Relaxed structures from a DFT study of the aqueous cleavage of the Ge-O bond of Ge(OH)3-OSiH3 (a cluster model of SiGe's oxide) by acid hydrolysis with H3O⁺; 3 further explicit waters

They can include metastable forms and fragments. Learned potentials proposed many of the starting structures.

The reactants' complex (1 Ge, 15 H, 8 O and 1 Si atoms, charge +1, singlet), relaxed in B3LYP-D4 in a continuum of water:
25
pbc="F F F"
O -0.86 -1.729 0.065
Ge 0.714 -1.017 -0.364
O 0.453 -0.135 -1.884
O 1.408 0.08 0.817
O 1.882 -2.31 -0.612
Si 3.374 -2.747 -0.042
O -0.738 2.322 -1.888
O -0.28 1.804 2.133
O -3.125 -0.201 0.133
O -2.09 2.119 0.256
H -0.81 -2.357 0.807
H 0.119 -0.694 -2.606
H 0.767 0.684 1.268
H 4.382 -1.716 -0.389
H 3.721 -4.032 -0.69
H 3.335 -2.917 1.431
H -0.253 1.461 -1.928
H -2.344 -0.805 0.074
H -0.053 3.008 -1.845
H 0.178 2.619 2.398
H -0.631 1.427 2.957
H -2.548 1.191 0.186
H -3.638 -0.353 -0.676
H -1.424 2.049 1.01
H -1.54 2.248 -0.613

The products' complex (1 Ge, 15 H, 8 O and 1 Si atoms, charge +1, singlet), relaxed in B3LYP-D4 in a continuum of water:
25
pbc="F F F"
O 1.361 1.1 3.41
Ge 1.093 0.425 1.799
O 0.647 1.809 0.822
O 2.52 -0.361 1.073
O -1.894 0.093 -1.441
Si -3.085 0.893 -0.589
O -0.558 -1.915 -0.505
O -0.14 -0.884 1.849
O 0.503 1.16 -1.826
O 1.756 -1.26 -1.413
H 1.495 0.416 4.087
H 0.607 1.613 -0.15
H 2.887 -1.07 1.629
H -4.275 0.015 -0.625
H -2.665 1.118 0.815
H -3.373 2.196 -1.234
H -0.439 -1.608 0.456
H -1.168 -1.209 -0.916
H -1.062 0.594 -1.677
H 0.361 -1.765 -0.935
H -0.967 -0.612 2.286
H 1.07 0.36 -1.912
H 0.77 1.773 -2.528
H 2.215 -1.022 -0.571
H 2.342 -1.86 -1.901

An intermediate (1 Ge, 15 H, 8 O and 1 Si atoms, charge +1, singlet), relaxed in B3LYP-D4 in a continuum of water:
25
pbc="F F F"
O -2.999 -0.546 0.422
Ge -1.22 -0.401 0.409
O -0.406 1.167 0.743
O -0.281 -1.635 -0.532
O -0.878 -1.125 2.043
Si -0.164 -0.584 3.418
O 1.838 -0.559 -1.553
O -1.624 0.445 -1.503
O 2.32 0.976 0.408
O 0.482 1.016 -3.143
H -3.284 -0.945 1.261
H -0.648 1.859 0.106
H -0.002 -2.347 0.07
H -0.221 -1.681 4.416
H 1.259 -0.221 3.188
H -0.866 0.603 3.973
H 1.034 -1.072 -1.186
H 1.374 1.109 0.663
H 2.135 0.047 -0.761
H -2.272 -0.054 -2.026
H -0.862 0.642 -2.11
H 0.382 0.754 -4.073
H 2.733 0.538 1.169
H 0.732 1.955 -3.159
H 1.437 0.059 -2.242

An intermediate (1 Ge, 15 H, 8 O and 1 Si atoms, charge +1, singlet), relaxed in B3LYP-D4 in a continuum of water:
25
pbc="F F F"
O 0.933 1.125 -1.01
Ge -0.307 0.968 0.254
O -0.497 2.207 1.507
O -1.518 1.828 -1.065
O 0.969 0.024 1.463
Si 1.56 0.449 2.993
O 1.716 -1.979 0.154
O -1.304 0.404 -3.188
O -0.306 -1.87 -1.807
O -1.412 -0.445 0.29
H 1.79 0.774 -0.72
H -1.015 2.974 1.214
H -2.447 1.887 -0.782
H 2.493 -0.637 3.36
H 0.427 0.521 3.936
H 2.26 1.745 2.895
H 1.316 -0.853 0.984
H 1.069 -2.042 -0.59
H 1.647 -2.82 0.634
H -0.935 -0.446 -2.85
H -2.145 0.17 -3.611
H -0.674 -2.724 -2.083
H -0.889 -1.549 -1.082
H -1.23 -1.01 1.06
H -1.503 1.3 -1.953

An intermediate (1 Ge, 15 H, 8 O and 1 Si atoms, charge +1, singlet), relaxed in B3LYP-D4 in a continuum of water:
25
pbc="F F F"
O -1.01 -0.07 1.093
Ge -0.329 -0.836 -0.387
O 1.403 -0.588 -0.736
O -1.466 -1.443 -1.624
O -0.715 0.99 -1.369
Si -1.655 1.285 -2.738
O 0.501 2.94 -0.215
O 0.886 0.033 3.065
O 1.684 -2.245 2.306
O 0.064 -2.456 0.451
H -1.436 0.78 0.899
H 1.557 0.222 -1.247
H -1.53 -2.411 -1.608
H -1.126 0.511 -3.88
H -1.526 2.737 -2.997
H -3.063 0.936 -2.462
H 1.51 0.755 2.891
H 0.564 2.751 0.736
H 1.422 3.018 -0.514
H 0.171 0.127 2.385
H -0.233 1.778 -0.931
H 1.458 -1.294 2.668
H 2.59 -2.224 1.951
H 1.003 -2.386 1.481
H -0.726 -2.912 0.783
